Relaxed structures: Pbcn Mo2C(010) on R-3m B6P(10-11)

3 cells of Mo2C(010) on 3 of B6P(10-11), with [001] along [1-10-1]; the film is strained by +4.1% and +0.3% in the plane and −2.4% along its normal. The learned potential PET-MAD placed the film on the substrate, for up to three pairs of terminations. DFT then relaxed up to 6 Å on each side of the interface, with the rest of the substrate held and the rest of the film rigid, and the same atoms of each slab alone.

The strained slab of Pbcn Mo2C(010) alone (24 C and 48 Mo atoms), relaxed in r2SCAN+rVV10:
72
Lattice="5.2341 0 0 0.2464 14.7149 0 0 0 24" pbc="T T F"
C 0.944 3.078 6.766
C 1.025 7.983 6.766
C 1.105 12.888 6.766
Mo 4.435 2.157 6.968
Mo 2.686 4 6.967
Mo 4.517 7.061 6.968
Mo 2.768 8.904 6.967
Mo 4.599 11.964 6.967
Mo 2.85 13.807 6.968
C 3.519 0.625 8.156
C 3.602 5.53 8.158
C 3.683 10.434 8.158
Mo 1.827 1.858 8.348
Mo 5.294 4.298 8.347
Mo 1.909 6.763 8.348
Mo 5.376 9.203 8.347
Mo 1.991 11.667 8.347
Mo 5.458 14.107 8.348
Mo 4.433 1.858 9.734
Mo 2.688 4.297 9.734
Mo 4.516 6.764 9.735
Mo 2.77 9.202 9.734
Mo 4.598 11.669 9.734
Mo 2.852 14.107 9.734
C 0.902 0.625 9.805
C 0.985 5.53 9.805
C 1.066 10.435 9.805
Mo 1.831 1.857 11.242
Mo 5.288 4.299 11.243
Mo 1.914 6.761 11.242
Mo 5.37 9.204 11.243
Mo 1.996 11.667 11.242
Mo 5.453 14.109 11.243
C 3.561 3.077 11.257
C 3.643 7.982 11.257
C 3.725 12.887 11.257
Mo 4.451 1.842 12.735
C 0.942 3.079 12.724
Mo 2.672 4.313 12.734
Mo 4.533 6.747 12.735
C 1.025 7.984 12.724
Mo 2.754 9.218 12.734
Mo 4.615 11.652 12.735
C 1.107 12.889 12.724
Mo 2.837 14.123 12.734
C 3.517 0.627 14.183
Mo 1.812 1.863 14.235
Mo 5.301 4.295 14.234
C 3.599 5.532 14.183
Mo 1.894 6.768 14.235
Mo 5.383 9.2 14.234
C 3.681 10.437 14.183
Mo 1.976 11.672 14.235
Mo 5.466 14.105 14.234
Mo 4.442 1.861 15.625
Mo 2.676 4.295 15.623
Mo 4.524 6.766 15.625
Mo 2.758 9.2 15.623
Mo 4.606 11.671 15.625
Mo 2.841 14.105 15.623
C 0.899 0.624 15.754
C 0.981 5.529 15.754
C 1.063 10.434 15.754
Mo 1.821 2.111 16.963
Mo 5.299 4.038 16.963
Mo 1.903 7.016 16.963
Mo 5.381 8.943 16.963
Mo 1.986 11.921 16.963
Mo 5.463 13.848 16.963
C 3.557 3.078 17.16
C 3.639 7.983 17.16
C 3.721 12.888 17.16

The interface (144 B, 24 C, 48 Mo and 24 P atoms), relaxed in r2SCAN+rVV10:
240
Lattice="5.2341 0 0 0.2464 14.7149 0 0 0 43.2" pbc="T T F"
P 1.048 4.36 6.694
P 2.875 9.265 6.694
P 4.702 14.17 6.694
B 2.199 1.526 7.54
B 3.554 2.469 7.483
B 4.026 6.431 7.54
B 0.147 7.374 7.483
B 0.619 11.336 7.54
B 1.974 12.279 7.483
B 3.708 0.77 7.891
B 2.019 3.204 7.893
B 0.3 5.675 7.891
B 3.846 8.109 7.893
B 2.127 10.58 7.891
B 0.438 13.014 7.893
B 2.183 0.376 8.838
B 1.116 1.918 8.837
B 4.657 2.037 8.765
B 3.535 3.653 8.765
B 4.01 5.281 8.838
B 2.943 6.823 8.837
B 1.25 6.941 8.765
B 5.362 8.558 8.765
B 0.602 10.186 8.838
B 4.769 11.728 8.837
B 3.077 11.846 8.765
B 1.955 13.463 8.765
B 3.676 0.843 9.671
B 2.073 3.152 9.672
B 0.269 5.748 9.671
B 3.9 8.057 9.672
B 2.096 10.653 9.671
B 0.493 12.962 9.672
B 3.642 2.53 10.134
B 0.235 7.434 10.134
B 2.062 12.339 10.134
B 2.183 1.517 10.319
B 4.01 6.422 10.319
B 0.603 11.327 10.319
P 1.09 4.393 10.724
P 2.917 9.298 10.724
P 4.743 14.203 10.724
P 4.639 3.222 11.611
P 1.231 8.127 11.611
P 3.058 13.032 11.611
B 1.724 1.198 11.983
B 3.551 6.103 11.983
B 5.378 11.008 11.983
B 0.253 0.176 12.191
B 2.08 5.081 12.191
B 3.907 9.986 12.191
B 0.229 1.857 12.659
B 3.647 4.471 12.659
B 2.055 6.762 12.659
B 0.24 9.376 12.659
B 3.882 11.667 12.659
B 2.066 14.281 12.659
B 2.794 0.799 13.47
B 1.724 2.339 13.47
B 4.621 5.704 13.47
B 3.551 7.244 13.47
B 1.214 10.609 13.47
B 5.378 12.149 13.47
B 4.513 0.641 13.592
B 2.176 4.006 13.592
B 1.106 5.546 13.592
B 4.003 8.911 13.592
B 2.933 10.451 13.592
B 0.595 13.816 13.592
B 0.253 1.874 14.404
B 3.671 4.488 14.404
B 2.08 6.779 14.404
B 0.264 9.393 14.404
B 3.907 11.684 14.404
B 2.091 14.298 14.404
B 1.82 1.264 14.872
B 3.647 6.169 14.872
B 0.24 11.074 14.872
B 0.349 0.242 15.079
B 2.176 5.147 15.079
B 4.003 10.052 15.079
P 4.496 3.123 15.451
P 1.088 8.028 15.451
P 2.915 12.933 15.451
P 2.812 1.953 16.349
P 4.639 6.858 16.349
P 1.231 11.763 16.349
B 1.724 4.834 16.721
B 3.551 9.739 16.721
B 5.378 14.644 16.721
B 0.253 3.812 16.929
B 2.08 8.717 16.929
B 3.907 13.622 16.929
B 3.636 0.588 17.396
B 1.82 3.202 17.396
B 0.229 5.493 17.396
B 3.647 8.107 17.396
B 2.055 10.398 17.396
B 0.24 13.012 17.396
B 5.131 1.07 18.208
B 2.794 4.435 18.208
B 1.724 5.975 18.208
B 4.621 9.34 18.208
B 3.551 10.88 18.208
B 1.214 14.245 18.208
B 0.349 2.737 18.33
B 4.513 4.277 18.33
B 2.176 7.642 18.33
B 1.106 9.182 18.33
B 4.003 12.547 18.33
B 2.933 14.087 18.33
B 3.66 0.605 19.142
B 1.845 3.219 19.142
B 0.253 5.51 19.142
B 3.671 8.124 19.142
B 2.08 10.415 19.142
B 0.264 13.029 19.142
B 1.82 4.9 19.61
B 3.647 9.805 19.61
B 5.474 14.71 19.61
B 0.349 3.878 19.817
B 2.176 8.783 19.817
B 4.003 13.688 19.817
P 2.657 1.85 20.188
P 4.488 6.755 20.19
P 1.105 11.679 20.167
P 0.976 0.674 21.115
P 2.797 5.585 21.109
P 4.662 10.511 21.052
B 1.725 8.466 21.438
B 5.108 3.551 21.509
B 3.567 13.39 21.457
B 2.11 12.365 21.628
B 3.627 2.524 21.675
B 0.239 7.448 21.661
B 1.796 6.853 22.133
B 0.252 9.153 22.087
B 3.681 11.755 22.087
B 5.19 1.906 22.186
B 3.609 4.208 22.168
B 2.081 14.028 22.157
B 2.78 8.133 22.936
B 1.772 9.618 22.874
B 4.649 12.978 22.925
B 3.692 1.411 23.047
B 0.891 3.141 23.038
B 4.498 7.985 23.023
B 2.223 11.247 22.961
B 1.132 12.786 23.034
B 3.576 14.466 22.974
B 2.6 2.964 23.05
B 5.106 4.665 23.061
B 0.302 6.388 23.094
B 0.327 9.267 23.793
B 3.703 11.696 23.808
B 3.551 4.19 23.905
B 1.79 6.972 23.871
B 2.115 13.974 23.936
B 5.133 1.869 23.952
B 1.87 8.642 24.405
B 2.155 12.268 24.431
B 3.731 13.285 24.423
B 3.496 2.484 24.505
B 5.055 3.505 24.534
B 0.241 7.705 24.498
P 2.916 5.807 24.745
P 4.783 10.578 24.892
P 0.784 0.465 25.033
C 4.649 13.133 25.929
C 4.85 7.969 26.041
C 0.064 3.619 26.122
Mo 1.673 2.381 26.221
Mo 3.247 9.361 26.349
Mo 3.105 14.451 26.326
Mo 1.363 6.946 26.398
Mo 1.091 11.826 26.408
Mo 3.502 4.575 26.485
Mo 0.485 14.417 27.301
Mo 4.141 2.111 27.594
Mo 0.517 9.503 27.567
Mo 3.899 11.848 27.603
Mo 4.069 6.954 27.715
C 2.258 8.152 27.726
C 2.248 13.219 27.668
C 2.425 3.373 27.813
Mo 0.73 4.658 27.783
C 4.896 0.824 29.075
C 4.944 10.72 29.086
Mo 1.394 2.097 29.155
Mo 3.206 9.426 29.162
Mo 1.449 11.998 29.2
Mo 3.408 14.301 29.181
Mo 3.287 4.512 29.282
C 4.958 5.799 29.254
Mo 1.406 7.072 29.27
C 2.254 0.852 30.601
Mo 4.004 2.101 30.574
Mo 4.036 7.062 30.627
Mo 0.577 9.464 30.593
C 2.349 10.68 30.601
Mo 4.095 11.927 30.611
Mo 0.732 14.337 30.608
Mo 0.627 4.505 30.661
C 2.326 5.788 30.655
Mo 1.353 2.074 32.141
C 4.887 3.32 32.123
Mo 3.187 4.567 32.144
Mo 1.435 6.979 32.141
C 4.969 8.225 32.123
Mo 3.269 9.472 32.144
Mo 1.517 11.884 32.141
C 5.051 13.13 32.123
Mo 3.352 14.377 32.144
Mo 3.985 2.062 33.563
C 2.271 3.317 33.559
Mo 0.559 4.578 33.563
Mo 4.067 6.967 33.563
C 2.353 8.222 33.559
Mo 0.641 9.483 33.563
Mo 4.149 11.872 33.563
C 2.435 13.127 33.559
Mo 0.723 14.388 33.563
C 4.854 0.867 35.128
Mo 1.356 2.188 35.114
Mo 3.198 4.448 35.113
C 4.936 5.772 35.128
Mo 1.438 7.092 35.114
Mo 3.28 9.353 35.113
C 5.018 10.676 35.128
Mo 1.521 11.997 35.114
Mo 3.362 14.258 35.113
Mo 3.792 2.147 36.284
Mo 0.768 4.493 36.284
Mo 3.874 7.051 36.284
Mo 0.851 9.398 36.284
Mo 3.956 11.956 36.284
Mo 0.933 14.303 36.284
C 2.236 0.869 36.602
C 2.319 5.773 36.602
C 2.401 10.678 36.602

The strained slab of Pbcn Mo2C(010) alone (24 C and 48 Mo atoms), relaxed in r2SCAN+rVV10:
72
Lattice="5.2341 0 0 0.2464 14.7149 0 0 0 24" pbc="T T F"
C 4.886 3.502 6.792
C 4.968 8.407 6.792
C 5.05 13.312 6.792
Mo 1.179 2.195 7.085
Mo 3.358 4.809 7.085
Mo 1.261 7.1 7.085
Mo 3.44 9.714 7.085
Mo 1.343 12.005 7.085
Mo 3.522 14.619 7.085
Mo 3.956 2.177 8.216
C 2.268 3.502 8.217
Mo 0.581 4.827 8.217
Mo 4.038 7.082 8.216
C 2.35 8.407 8.217
Mo 0.663 9.732 8.217
Mo 4.12 11.987 8.216
C 2.433 13.312 8.217
Mo 0.745 14.637 8.217
C 4.844 1.05 9.766
Mo 1.367 2.347 9.802
Mo 3.169 4.658 9.802
C 4.926 5.955 9.766
Mo 1.449 7.252 9.802
Mo 3.251 9.563 9.802
C 5.008 10.86 9.766
Mo 1.531 12.157 9.802
Mo 3.333 14.468 9.802
C 2.228 1.05 11.222
Mo 3.969 2.292 11.231
Mo 0.568 4.713 11.231
C 2.31 5.955 11.222
Mo 4.051 7.197 11.231
Mo 0.65 9.618 11.231
C 2.392 10.86 11.222
Mo 4.133 12.102 11.231
Mo 0.733 14.523 11.231
Mo 1.351 2.257 12.748
C 4.885 3.503 12.731
Mo 1.433 7.162 12.748
C 4.967 8.407 12.731
Mo 1.515 12.066 12.748
C 5.049 13.312 12.731
Mo 3.185 4.75 12.752
Mo 3.267 9.655 12.752
Mo 3.349 14.56 12.752
Mo 3.983 2.244 14.171
C 2.269 3.5 14.167
Mo 0.557 4.76 14.171
Mo 4.065 7.149 14.171
C 2.351 8.405 14.167
Mo 0.639 9.665 14.171
Mo 4.147 12.054 14.171
C 2.433 13.31 14.167
Mo 0.721 14.57 14.171
C 4.852 1.049 15.736
Mo 1.354 2.37 15.722
Mo 3.196 4.631 15.72
C 4.934 5.954 15.736
Mo 1.436 7.275 15.722
Mo 3.278 9.536 15.72
C 5.016 10.859 15.736
Mo 1.518 12.18 15.722
Mo 3.36 14.441 15.72
Mo 3.79 2.329 16.892
Mo 0.766 4.676 16.892
Mo 3.872 7.234 16.892
Mo 0.849 9.581 16.892
Mo 3.954 12.139 16.892
Mo 0.931 14.486 16.892
C 2.234 1.051 17.209
C 2.317 5.956 17.209
C 2.399 10.861 17.209
